Relaxed structures from a DFT study of these cases:
- HfCl4 adsorbed on a full inhibitor layer of 1,2-ethanedithiol (bound by ethanedithiol + NH2* → C2H5S2* + NH3; 3.4 per nm²) on amorphous Si3N4 with 4.3 NH2 and 4.3 NH per nm²
- the reaction [C2H4S2]H* + HfCl4 → [C2H4S2]HfCl3* + HCl at a full inhibitor layer of 1,2-ethanedithiol (bound by ethanedithiol + NH2* → C2H5S2* + NH3; 3.4 per nm²) on amorphous Si3N4 with 4.3 NH2 and 4.3 NH per nm²
- the reaction N-H* + HfCl4 → N-HfCl3* + HCl at a full inhibitor layer of 1,2-ethanedithiol (bound by ethanedithiol + NH2* → C2H5S2* + NH3; 3.4 per nm²) on amorphous Si3N4 with 4.3 NH2 and 4.3 NH per nm²
- HfCl4 adsorbed on a full inhibitor layer of 1,2-ethanedithiol (bound by ethanedithiol + NH2* → C2H5S2* + NH3; 3.4 per nm²), less one molecule per cell, on amorphous Si3N4 with 4.3 NH2 and 4.3 NH per nm²
- the reaction [C2H4S2]H* + HfCl4 → [C2H4S2]HfCl3* + HCl at a full inhibitor layer of 1,2-ethanedithiol (bound by ethanedithiol + NH2* → C2H5S2* + NH3; 3.4 per nm²), less one molecule per cell, on amorphous Si3N4 with 4.3 NH2 and 4.3 NH per nm²
- the reaction N-H* + HfCl4 → N-HfCl3* + HCl at a full inhibitor layer of 1,2-ethanedithiol (bound by ethanedithiol + NH2* → C2H5S2* + NH3; 3.4 per nm²), less one molecule per cell, on amorphous Si3N4 with 4.3 NH2 and 4.3 NH per nm²

They can include metastable forms and reference structures, such as a clean host or a free molecule. Learned potentials proposed many of the starting structures, and made any amorphous part.

A slab (C6Cl3H36HfN43S6Si31), relaxed in r2SCAN+rVV10 with the first 39 atoms held:
126
Lattice="10.7284 0 0 0.5929 10.8538 0 0 0 27.5" pbc="T T F"
H 2.188 4.547 6
H 5.754 2.33 6.18
H 10.494 4.261 6.169
H 3.997 7.335 6.398
H 6.981 8.052 6.417
H 3.483 2.948 6.589
H 6.258 10.457 6.727
H 5.228 4.859 6.786
Si 1.007 4.577 6.898
H 1.956 8.568 7.009
H 10.335 1.802 7.178
N 3.734 6.919 7.282
Si 5.192 1.868 7.478
N 3.711 2.662 7.536
N 8.811 6.255 7.483
H 2.967 10.382 7.474
N 5.474 0.144 7.553
H 8.732 0.884 7.605
H 11.187 8.916 7.608
N 0.959 6.191 7.706
Si 7.428 7.49 7.714
N 8.138 0.096 7.828
Si 4.791 5.75 7.882
Si 2.231 7.385 7.867
N 10.335 8.554 8.019
N 1.193 3.546 8.275
Si 10.277 6.88 8.401
N 3.258 10.443 8.433
Si 10.619 2.415 8.501
N 6.178 6.616 8.522
Si 6.697 0.455 8.707
N 6.376 2.136 8.839
Si 2.889 3.427 8.774
Si 9.291 9.658 8.783
Si 8.696 4.95 8.914
N 7.897 8.588 8.904
N 9.094 3.269 8.985
N 3.942 4.813 9.137
N 2.371 7.853 9.543
Si 2.257 0.797 9.614
N 0.537 1.145 9.566
Si 3.481 9.262 9.636
Si 7.498 3.028 9.843
N 9.806 5.947 9.781
N 7.274 4.74 9.896
N 3.07 2.265 10.002
N 4.981 8.647 10.036
Si 6.642 8.915 10.04
Si 6.42 6.198 10.215
N 7.099 10.529 10.345
N 9.641 10.535 10.318
Si 3.926 5.093 10.82
N 3.42 10.566 10.804
Si 10.525 0.277 10.906
Si 1.96 7.072 11.1
N 7.041 7.583 11.088
N 5.004 6.289 11.235
N 2.301 5.342 11.278
Si 10.036 5.763 11.447
N 7.79 2.46 11.467
Si 8.42 10.34 11.513
Si 3.665 2.449 11.619
N 4.646 3.791 11.591
Si 4.692 7.94 11.635
N 0.963 9.692 11.605
N 11.095 7.08 11.702
N 10.52 4.129 11.857
N 3.026 7.989 12.144
N 4.74 1.259 12.231
N 10.5 1.368 12.289
Si 9.43 2.769 12.303
Si 4.371 10.701 12.252
Si 1.447 4.263 12.375
Si 10.627 8.581 12.407
N 8.943 8.856 12.351
H 5.111 4.006 12.47
N 8.746 6.038 12.532
Si 7.901 7.502 12.543
Si 6.452 1.765 12.551
N 2.236 2.719 12.595
N 5.268 9.267 12.633
Si 2.126 9.354 12.846
N 7.393 0.387 12.91
H 8.512 5.279 13.162
Si 1.299 1.402 13.257
N 2.942 10.816 13.313
H 5.297 9.113 13.639
H 7.824 10.648 13.715
N 6.166 2.871 13.828
N 8.984 3.216 13.92
H 3.773 5.59 13.858
N 0.84 8.788 13.856
H 6.91 3.438 14.206
S 1.423 5.226 14.314
H 8.571 2.448 14.441
H 9.809 3.496 14.448
S 6.758 7.424 14.38
H 5.432 2.662 14.487
H 0.982 8.061 14.544
C 3.211 5.136 14.679
H 3.488 4.081 14.761
H 9.836 6.968 14.84
H 9.745 0.405 14.93
H 7.97 5.467 15.213
S 0.889 1.911 15.29
C 7.856 6.505 15.531
C 10.455 0.561 15.745
C 9.204 7.176 15.704
H 9.099 8.257 15.801
S 3.269 7.645 15.853
H 0.877 10.487 15.875
C 3.561 5.825 15.984
H 4.622 5.668 16.191
H 7.297 6.516 16.468
H 2.962 5.433 16.807
H 9.175 1.879 16.89
C 9.744 0.956 17.024
S 10.149 6.521 17.115
S 9.107 10.567 17.532
H 9.978 9.556 17.713
H 10.451 1.126 17.836
Hf 3.788 8.441 18.026
Cl 3.088 10.639 18.037
H 9.331 6.998 18.071
Cl 6.076 8.236 18.358
Cl 2.691 7.104 19.555
